Relaxed structures from a DFT study of B substituting for Si at the coincidence interface of C54 TiSi2(001) with two sheets of graphene

They can include metastable forms and reference structures, such as a clean host or a free molecule. Learned potentials proposed many of the starting structures, and made any amorphous part.

A periodic cell (BC48Si41Ti21), relaxed in r2SCAN+rVV10 with the first 33 atoms held:
111
Lattice="7.103 4.1253 0 -7.1453 4.1253 0 0.7723 -0.3913 22.6461" pbc="T T T"
C 6.3 3.184 16.144
C 0.373 1.12 16.191
C 2.747 1.121 16.25
C -0.817 1.809 16.179
C 1.558 1.809 16.234
C 3.932 1.809 16.219
C -0.826 3.184 16.191
C 1.55 3.184 16.238
C 3.924 3.184 16.204
C -2.015 3.872 16.206
C 0.36 3.873 16.208
C 2.735 3.872 16.236
C 5.109 3.873 16.162
C 7.485 3.872 16.178
C -2.023 5.246 16.186
C 0.351 5.247 16.192
C 5.1 5.247 16.18
C -0.837 5.934 16.155
C 1.536 5.935 16.239
C 3.912 5.934 16.238
C 1.527 7.309 16.238
C -3.199 3.184 16.254
C -4.39 3.873 16.267
C 2.726 5.246 16.253
Ti 2.7 6.632 19.547
Si 2.602 1.173 19.602
Ti 0.351 2.51 19.553
Ti 5.094 2.506 19.554
Si -1.908 3.836 19.601
Si 2.838 3.839 19.601
Si 7.571 3.85 19.591
Si 0.211 5.307 19.597
Si 4.976 5.291 19.595
Ti 0.771 0.829 1.191
Si -1.571 2.209 1.196
Si 3.178 2.212 1.189
Si -4.033 3.571 1.19
Si 0.726 3.57 1.194
Si 5.472 3.57 1.19
Ti -1.623 4.952 1.185
Ti 3.123 4.958 1.182
Si 0.775 6.343 1.189
Si -0.446 1.499 3.326
Ti -2.802 2.89 3.312
Ti 1.955 2.896 3.318
Si -5.145 4.291 3.32
Si -0.407 4.263 3.309
Si 4.348 4.295 3.295
Si -2.849 5.603 3.3
Si 1.901 5.64 3.303
Ti -0.451 7.016 3.319
Ti 4.317 2.891 5.374
Si 1.951 4.326 5.434
Si -0.423 5.595 5.42
Si 4.291 5.603 5.447
Ti 1.918 7.013 5.446
Si 1.92 1.497 5.455
Ti -0.42 2.884 5.46
Si -2.771 4.278 5.456
Si 6.703 4.281 5.474
Si -1.647 6.221 7.423
Si -3.925 2.322 7.54
Si 3.035 3.455 7.474
Si -1.628 3.494 7.597
Si -6.264 3.709 7.564
Ti -3.962 5.025 7.646
Si 0.808 2.275 7.652
Ti 5.457 4.856 7.669
Ti 0.724 4.986 7.663
B 4.373 2.897 9.038
Si -0.375 6.954 9.352
Si 3.107 4.959 9.45
Si -4.179 3.506 9.691
Si 0.582 3.501 9.725
Ti -1.83 4.911 9.711
Ti 0.783 0.928 9.831
Si -1.601 2.273 9.769
Ti 5.117 4.064 10.792
C 5.109 2.512 12.64
C -2.027 5.25 12.627
C 3.912 3.205 12.74
C -3.214 4.569 12.745
C 1.558 0.45 12.816
C 0.372 1.145 12.824
C 2.74 1.141 12.76
C 2.726 2.512 12.789
C 6.296 3.197 12.767
C -0.836 4.57 12.782
C 6.284 4.575 12.817
C 0.361 2.515 12.919
C -3.207 3.207 12.938
C -0.832 3.204 12.917
C 1.546 3.2 12.926
C 3.906 4.575 12.925
C 0.349 5.263 12.893
C 5.09 5.268 12.926
C 0.344 6.633 12.87
C 1.52 7.323 12.932
C -2.018 2.522 12.953
C 1.535 4.577 12.995
C 2.714 5.268 13.034
C 2.71 6.641 13.02
Si 1.552 1.834 21.712
Si -0.862 3.165 21.712
Si 3.888 3.168 21.711
Ti -3.227 4.564 21.665
Ti 1.521 4.566 21.669
Ti 6.271 4.565 21.675
Si -0.846 5.96 21.71
Si 3.908 5.96 21.704
Si 1.491 7.3 21.704

A periodic cell (BC48Si41Ti21), relaxed in r2SCAN+rVV10 with the first 33 atoms held:
111
Lattice="7.103 4.1253 0 -7.1453 4.1253 0 0.7723 -0.3913 22.6461" pbc="T T T"
C 6.3 3.184 16.144
C 0.373 1.12 16.191
C 2.747 1.121 16.25
C -0.817 1.809 16.179
C 1.558 1.809 16.234
C 3.932 1.809 16.219
C -0.826 3.184 16.191
C 1.55 3.184 16.238
C 3.924 3.184 16.204
C -2.015 3.872 16.206
C 0.36 3.873 16.208
C 2.735 3.872 16.236
C 5.109 3.873 16.162
C 7.485 3.872 16.178
C -2.023 5.246 16.186
C 0.351 5.247 16.192
C 5.1 5.247 16.18
C -0.837 5.934 16.155
C 1.536 5.935 16.239
C 3.912 5.934 16.238
C 1.527 7.309 16.238
C -3.199 3.184 16.254
C -4.39 3.873 16.267
C 2.726 5.246 16.253
Ti 2.7 6.632 19.547
Si 2.602 1.173 19.602
Ti 0.351 2.51 19.553
Ti 5.094 2.506 19.554
Si -1.908 3.836 19.601
Si 2.838 3.839 19.601
Si 7.571 3.85 19.591
Si 0.211 5.307 19.597
Si 4.976 5.291 19.595
Ti 0.77 0.833 1.188
Si -1.572 2.213 1.193
Si 3.173 2.215 1.193
Si -4.037 3.581 1.195
Si 0.719 3.58 1.198
Si 5.47 3.576 1.192
Ti -1.625 4.957 1.194
Ti 3.126 4.961 1.189
Si 0.778 6.341 1.183
Si -0.45 1.506 3.318
Ti -2.804 2.885 3.303
Ti 1.944 2.899 3.321
Si -5.147 4.312 3.326
Si -0.408 4.286 3.329
Si 4.343 4.285 3.313
Si -2.855 5.616 3.32
Si 1.895 5.638 3.302
Ti -0.449 7.013 3.309
Ti 4.311 2.892 5.427
Si -2.736 4.267 5.421
Si 1.967 4.335 5.432
Si 6.674 4.273 5.421
Ti 1.932 7.032 5.432
Si 1.847 1.569 5.518
Ti -0.404 2.879 5.465
Si -0.457 5.633 5.466
Si 4.283 5.614 5.454
B 0.729 2.222 7.506
Si 2.914 3.36 7.489
Si -6.291 3.827 7.463
Ti -3.959 4.966 7.524
Si -1.699 6.287 7.529
Si -3.901 2.371 7.551
Si -1.56 3.48 7.596
Ti 5.512 4.935 7.604
Ti 0.766 5.01 7.612
Si 3.113 4.914 9.309
Si -0.255 6.939 9.319
Si 0.67 3.341 9.368
Ti 0.801 0.955 9.647
Si 3.21 2.17 9.716
Si -4.114 3.777 9.744
Ti -1.683 4.883 9.689
Si -1.586 2.243 9.768
Ti 5.064 3.923 10.702
C -0.79 4.483 12.726
C 6.337 4.488 12.716
C -1.987 5.165 12.707
C -1.99 6.549 12.662
C -0.797 7.236 12.697
C 0.427 1.054 12.811
C -0.784 3.113 12.826
C 3.961 3.115 12.797
C 0.4 5.177 12.797
C 5.141 5.18 12.812
C 0.396 6.548 12.809
C -1.969 2.433 12.893
C 0.41 2.426 12.856
C 2.777 2.423 12.922
C 1.593 3.113 12.925
C -5.539 4.489 12.948
C -3.162 4.487 12.921
C 1.582 4.491 12.925
C 3.954 4.49 12.878
C -3.154 3.116 13.006
C -4.354 5.179 12.977
C 2.763 5.181 12.992
C 2.759 6.551 13.05
C 1.569 7.235 12.973
Si 1.553 1.841 21.716
Si -0.862 3.17 21.714
Si 3.886 3.17 21.714
Ti -3.229 4.567 21.667
Ti 1.522 4.568 21.664
Ti 6.272 4.566 21.675
Si -0.844 5.963 21.713
Si 3.909 5.963 21.706
Si 1.49 7.301 21.704
